Relaxed structures: Fm-3m BaF2(111) on P21/c Ba2Bi2O5(10-1)

4 cells of BaF2(111) on 1 of Ba2Bi2O5(10-1), with [1-21] along [010]; the film is strained by +0.1% and −1.0% in the plane and +0.5% along its normal. The learned potential PET-MAD placed the film on the substrate, for up to three pairs of terminations. DFT then relaxed up to 6 Å on each side of the interface, with the rest of the substrate held and the rest of the film rigid, and the same atoms of each slab alone.

The interface (40 Ba, 16 Bi, 48 F and 40 O atoms), relaxed in r2SCAN+rVV10:
144
Lattice="7.5427 0 0 0 8.6203 0 0 0 53.76" pbc="T T F"
Ba 0.66 6.762 6.622
O 1.459 0.677 6.738
Bi 2.479 2.457 6.851
O 2.978 6.426 7.14
O 0.318 3.999 7.241
O 4.264 1.748 7.714
Bi 4.588 5.367 7.775
Ba 6.76 1.452 7.973
O 5.864 7.023 7.956
Ba 3.182 8.35 8.937
O 1.994 2.577 8.984
Bi 0.833 4.322 9.284
O 0.628 8.157 9.445
O 3.927 5.553 9.774
O 6.839 3.179 10.086
Bi 6.623 7.065 10.26
O 5.502 0.195 10.541
Ba 4.309 2.9 10.514
Ba 0.582 1.342 11.62
O 1.77 4.078 11.579
Bi 2.849 5.858 11.851
O 3.107 1.109 12.003
O 0 7.272 12.338
O 4.436 4.816 12.673
Bi 4.694 0.066 12.825
O 5.773 1.847 13.097
Ba 6.961 4.582 13.056
O 2.001 5.739 14.119
Ba 3.19 3.003 14.16
Bi 0.923 7.52 14.391
O 0.665 2.77 14.543
O 3.771 0.313 14.878
O 6.878 6.477 15.213
Bi 6.62 1.727 15.365
O 5.541 3.508 15.637
Ba 4.353 6.244 15.596
Ba 0.582 4.665 16.7
O 1.77 7.401 16.659
Bi 2.849 0.561 16.931
O 3.107 4.432 17.083
O 0 1.975 17.418
O 4.436 8.138 17.753
Bi 4.694 3.389 17.905
Ba 6.961 7.905 18.136
O 5.773 5.169 18.177
O 2.001 0.442 19.199
Ba 3.19 6.326 19.24
Bi 0.923 2.222 19.471
O 0.665 6.093 19.623
O 3.771 3.636 19.958
O 6.878 1.179 20.293
Bi 6.62 5.05 20.445
O 5.56 6.829 20.669
Ba 4.349 0.943 20.759
O 1.765 2.099 21.754
Ba 0.527 8.006 21.782
Bi 2.857 3.863 22.001
O 3.021 7.696 22.193
O 7.501 5.378 22.637
O 4.442 2.845 22.858
Bi 4.618 6.632 22.931
O 5.647 8.45 23.18
Ba 7.045 2.588 23.321
O 2.112 3.858 24.265
O 0.481 0.495 24.366
Ba 2.93 0.869 24.437
Bi 0.934 5.569 24.547
O 4.25 6.955 25.062
Bi 6.23 8.363 25.306
Ba 4.548 4.121 25.39
O 7.064 4.431 25.464
O 5.254 1.537 25.678
F 2.042 1.51 27.195
F 1.906 5.909 27.355
F 5.423 3.859 27.802
F 5.655 8.06 27.954
Ba 0.519 3.752 28.076
Ba 4.379 1.601 28.429
Ba 0.658 8.066 28.43
Ba 4.291 6.019 28.547
F 6.983 1.64 29.23
F 2.963 3.776 29.239
F 6.944 5.89 29.26
F 3.045 8.128 29.391
F 0.571 3.771 31.018
F 0.591 8.084 31.042
F 4.368 1.632 31.073
F 4.342 5.94 31.098
Ba 6.874 1.642 31.934
Ba 3.054 3.769 31.934
Ba 6.882 5.907 31.941
Ba 3.094 8.105 32.025
F 1.827 1.623 32.866
F 5.598 3.778 32.866
F 1.827 5.934 32.866
F 5.598 8.088 32.866
F 6.867 1.625 34.638
F 3.096 3.78 34.638
F 6.867 5.935 34.638
F 3.096 8.09 34.638
Ba 1.833 1.625 35.538
Ba 5.604 3.78 35.538
Ba 1.833 5.935 35.538
Ba 5.604 8.09 35.538
F 4.341 1.623 36.437
F 0.57 3.778 36.437
F 4.341 5.934 36.437
F 0.57 8.088 36.437
F 1.839 1.625 38.21
F 5.61 3.78 38.21
F 1.839 5.935 38.21
F 5.61 8.09 38.21
Ba 4.347 1.625 39.11
Ba 0.576 3.78 39.11
Ba 4.347 5.935 39.11
Ba 0.576 8.09 39.11
F 6.855 1.623 40.009
F 3.084 3.778 40.009
F 6.855 5.934 40.009
F 3.084 8.088 40.009
F 4.353 1.625 41.781
F 0.582 3.78 41.781
F 4.353 5.935 41.781
F 0.582 8.09 41.781
Ba 6.856 1.624 42.692
Ba 3.084 3.779 42.692
Ba 6.856 5.934 42.692
Ba 3.084 8.089 42.692
F 1.825 1.624 43.611
F 5.596 3.779 43.611
F 1.825 5.935 43.611
F 5.596 8.09 43.611
F 6.863 1.62 45.343
F 3.092 3.775 45.343
F 6.863 5.93 45.343
F 3.092 8.085 45.343
Ba 1.827 1.618 46.261
Ba 5.598 3.773 46.261
Ba 1.827 5.928 46.261
Ba 5.598 8.084 46.261
F 4.34 1.62 47.1
F 0.569 3.775 47.1
F 4.34 5.93 47.1
F 0.569 8.085 47.1

The strained slab of Fm-3m BaF2(111) alone (24 Ba and 48 F atoms), relaxed in r2SCAN+rVV10:
72
Lattice="7.5427 0 0 0 8.6203 0 0 0 33.6" pbc="T T F"
F 1.834 1.62 7.026
F 5.606 3.776 7.028
F 1.836 5.93 7.029
F 5.606 8.086 7.028
Ba 4.345 1.619 7.866
Ba 0.572 3.772 7.864
Ba 4.342 5.929 7.867
Ba 0.572 8.083 7.862
F 6.853 1.618 8.782
F 3.083 3.773 8.783
F 6.854 5.927 8.782
F 3.083 8.083 8.782
F 4.352 1.62 10.512
F 0.581 3.775 10.512
F 4.352 5.93 10.51
F 0.581 8.084 10.511
Ba 6.86 1.618 11.43
Ba 3.088 3.774 11.431
Ba 6.859 5.928 11.43
Ba 3.088 8.083 11.431
F 1.825 1.618 12.34
F 5.597 3.773 12.34
F 1.825 5.928 12.34
F 5.597 8.083 12.34
F 6.866 1.62 14.113
F 3.094 3.775 14.113
F 6.866 5.93 14.113
F 3.094 8.085 14.113
Ba 1.831 1.62 15.012
Ba 5.603 3.775 15.012
Ba 1.831 5.93 15.012
Ba 5.603 8.085 15.012
F 4.34 1.618 15.912
F 0.568 3.773 15.912
F 4.34 5.928 15.912
F 0.568 8.083 15.912
F 1.837 1.62 17.684
F 5.608 3.775 17.684
F 1.837 5.93 17.684
F 5.608 8.085 17.684
Ba 4.346 1.62 18.584
Ba 0.574 3.775 18.584
Ba 4.346 5.93 18.584
Ba 0.574 8.085 18.584
F 6.854 1.618 19.483
F 3.083 3.773 19.483
F 6.854 5.928 19.483
F 3.083 8.083 19.483
F 4.351 1.62 21.256
F 0.58 3.775 21.256
F 4.351 5.93 21.256
F 0.58 8.085 21.256
Ba 6.854 1.619 22.167
Ba 3.083 3.774 22.167
Ba 6.854 5.929 22.167
Ba 3.083 8.084 22.167
F 1.823 1.619 23.086
F 5.595 3.774 23.086
F 1.823 5.929 23.086
F 5.595 8.085 23.086
F 6.862 1.615 24.818
F 3.09 3.77 24.818
F 6.862 5.925 24.818
F 3.09 8.08 24.818
Ba 1.825 1.613 25.736
Ba 5.597 3.768 25.736
Ba 1.825 5.923 25.736
Ba 5.597 8.079 25.736
F 4.338 1.615 26.575
F 0.567 3.77 26.575
F 4.338 5.925 26.575
F 0.567 8.08 26.575
